Relaxed structures from a DFT study of a free-standing 1.1 nm thick (100) film of CoSi (P213); 20 atomic layers, both faces Co/Si-terminated and cut 0.87 Å above the next Co/Si layer, with 5.2 O atoms/nm² adsorbed in an ordered layer on the top face

They can include metastable forms, forms that only their symmetry keeps from distorting, and reference structures, such as a clean host or a free molecule. Many lattices were held, and may come from another functional.

A film (10 Co, 1 O and 10 Si atoms), relaxed in PBEsol:
21
Lattice="4.3833 0 0 0 4.3833 0 0 0 24.7" pbc="T T F"
Si 1.453 2.823 7.638
Co 0.654 0.644 7.676
Si 2.854 0.701 8.271
Co 3.683 2.859 8.463
Si 0.658 1.537 9.775
Co 1.536 3.766 9.758
Co 2.796 1.598 10.638
Si 3.675 3.749 10.581
Co 0.611 0.691 11.934
Si 1.477 2.927 11.974
Si 2.853 0.744 12.785
Co 3.717 2.888 12.838
Co 1.544 3.8 14.113
Si 0.674 1.572 14.175
Co 2.805 1.619 15.009
Si 3.689 3.753 14.976
Co 0.69 0.645 16.266
Si 1.596 2.98 16.536
Si 2.906 0.627 17.102
Co 3.712 2.872 17.109
O 0.894 2.029 17.778

A film (10 Co, 1 O and 10 Si atoms), relaxed in PBEsol:
21
Lattice="4.3833 0 0 0 4.3833 0 0 0 24.7" pbc="T T F"
Si 1.436 2.834 7.618
Co 0.638 0.655 7.657
Si 2.838 0.71 8.252
Co 3.666 2.869 8.443
Co 1.52 3.774 9.739
Si 0.641 1.546 9.757
Co 2.779 1.603 10.619
Si 3.659 3.753 10.562
Co 0.594 0.693 11.913
Si 1.464 2.932 11.962
Si 2.834 0.743 12.766
Co 3.701 2.892 12.822
Si 0.647 1.567 14.138
Co 1.543 3.797 14.116
Co 2.766 1.603 14.975
Si 3.674 3.726 14.99
Co 0.627 0.714 16.216
Si 1.488 2.938 16.564
Si 2.907 0.76 17.141
Co 3.765 2.784 17.121
O 2.382 3.759 18.016

A film (10 Co, 1 O and 10 Si atoms), relaxed in PBEsol:
21
Lattice="4.3833 0 0 0 4.3833 0 0 0 24.7" pbc="T T F"
Co 0.617 0.591 7.617
Si 1.416 2.771 7.58
Si 2.817 0.647 8.214
Co 3.646 2.806 8.405
Si 0.623 1.481 9.717
Co 1.501 3.71 9.703
Si 3.641 3.687 10.525
Co 2.763 1.537 10.575
Co 0.572 0.633 11.872
Si 1.441 2.862 11.914
Si 2.819 0.68 12.723
Co 3.685 2.805 12.786
Co 1.535 3.74 14.026
Si 0.642 1.51 14.138
Si 3.652 3.701 14.913
Co 2.758 1.581 14.992
Co 0.627 0.568 16.207
Si 1.488 2.798 16.603
Si 2.87 0.646 17.118
Co 3.735 2.961 17.091
O 2.358 2.014 18.058

A film (10 Co, 1 O and 10 Si atoms), relaxed in r2SCAN:
21
Lattice="4.3833 0 0 0 4.3833 0 0 0 24.7" pbc="T T F"
Co 0.616 0.587 7.618
Si 1.419 2.767 7.587
Si 2.814 0.646 8.212
Co 3.647 2.804 8.411
Si 0.621 1.482 9.717
Co 1.498 3.711 9.702
Si 3.638 3.689 10.528
Co 2.759 1.538 10.575
Co 0.569 0.633 11.873
Si 1.44 2.86 11.912
Si 2.815 0.681 12.722
Co 3.681 2.805 12.785
Co 1.535 3.74 14.021
Si 0.642 1.511 14.129
Si 3.651 3.706 14.909
Co 2.755 1.588 14.99
Co 0.624 0.571 16.196
Si 1.501 2.801 16.628
Si 2.869 0.644 17.112
Co 3.744 2.968 17.096
O 2.365 1.997 18.054

A film (10 Co, 1 O and 10 Si atoms, net moment 1.1 μB), relaxed in r2SCAN:
21
Lattice="4.3833 0 0 0 4.3833 0 0 0 24.7" pbc="T T F"
Si 1.431 2.776 7.536
Co 0.601 0.574 7.559
Si 2.797 0.643 8.159
Co 3.659 2.793 8.402
Si 0.629 1.498 9.698
Co 1.501 3.73 9.679
Si 3.643 3.713 10.494
Co 2.759 1.565 10.572
Co 0.566 0.64 11.863
Si 1.442 2.876 11.9
Si 2.82 0.703 12.711
Co 3.687 2.827 12.795
Co 1.542 3.772 14.016
Si 0.636 1.528 14.138
Si 3.657 3.708 14.916
Co 2.739 1.604 15.02
Co 0.6 0.578 16.197
Si 1.517 2.774 16.736
Si 2.847 0.605 17.125
Co 3.752 2.904 17.125
O 2.38 1.917 18.135

A film (10 Co, 1 O and 10 Si atoms), relaxed in PBEsol:
21
Lattice="4.3833 0 0 0 4.3833 0 0 0 24.7" pbc="T T F"
Si 1.473 2.82 7.627
Co 0.674 0.642 7.665
Si 2.873 0.695 8.259
Co 3.703 2.854 8.453
Co 1.554 3.761 9.749
Si 0.678 1.53 9.764
Co 2.817 1.585 10.628
Si 3.693 3.739 10.566
Co 0.631 0.676 11.927
Si 1.495 2.912 11.958
Si 2.87 0.727 12.772
Co 3.734 2.876 12.819
Co 1.544 3.774 14.11
Si 0.678 1.549 14.152
Co 2.833 1.59 14.998
Si 3.672 3.741 14.98
Co 0.62 0.707 16.268
Si 1.451 2.922 16.399
Si 2.738 0.832 17.214
Co 3.658 2.895 17.17
O 3.277 4.188 18.39

A film (10 Co, 1 O and 10 Si atoms), relaxed in r2SCAN:
21
Lattice="4.3833 0 0 0 4.3833 0 0 0 24.7" pbc="T T F"
Si 1.474 2.819 7.634
Co 0.67 0.639 7.665
Si 2.867 0.696 8.256
Co 3.7 2.853 8.457
Co 1.55 3.763 9.749
Si 0.675 1.532 9.764
Co 2.814 1.586 10.629
Si 3.691 3.74 10.57
Co 0.631 0.672 11.927
Si 1.495 2.907 11.958
Si 2.869 0.721 12.773
Co 3.734 2.871 12.819
Si 0.679 1.547 14.149
Co 1.546 3.77 14.109
Co 2.836 1.583 14.999
Si 3.673 3.737 14.983
Co 0.625 0.702 16.264
Si 1.457 2.918 16.394
Si 2.722 0.84 17.216
Co 3.661 2.894 17.173
O 3.299 4.225 18.376

A film (10 Co, 1 O and 10 Si atoms, net moment 0.6 μB), relaxed in r2SCAN:
21
Lattice="4.3833 0 0 0 4.3833 0 0 0 24.7" pbc="T T F"
Co 0.645 0.634 7.615
Si 1.477 2.834 7.593
Si 2.841 0.706 8.195
Co 3.705 2.853 8.471
Si 0.674 1.552 9.748
Co 1.566 3.792 9.734
Co 2.797 1.618 10.624
Si 3.696 3.763 10.567
Co 0.643 0.697 11.897
Si 1.505 2.937 11.967
Si 2.887 0.75 12.776
Co 3.748 2.895 12.817
Co 1.568 3.806 14.094
Si 0.694 1.571 14.153
Co 2.845 1.613 15.007
Si 3.681 3.758 14.997
Co 0.66 0.685 16.244
Si 1.455 2.894 16.396
Co 3.673 2.831 17.221
Si 2.8 0.758 17.278
O 3.107 4.069 18.472
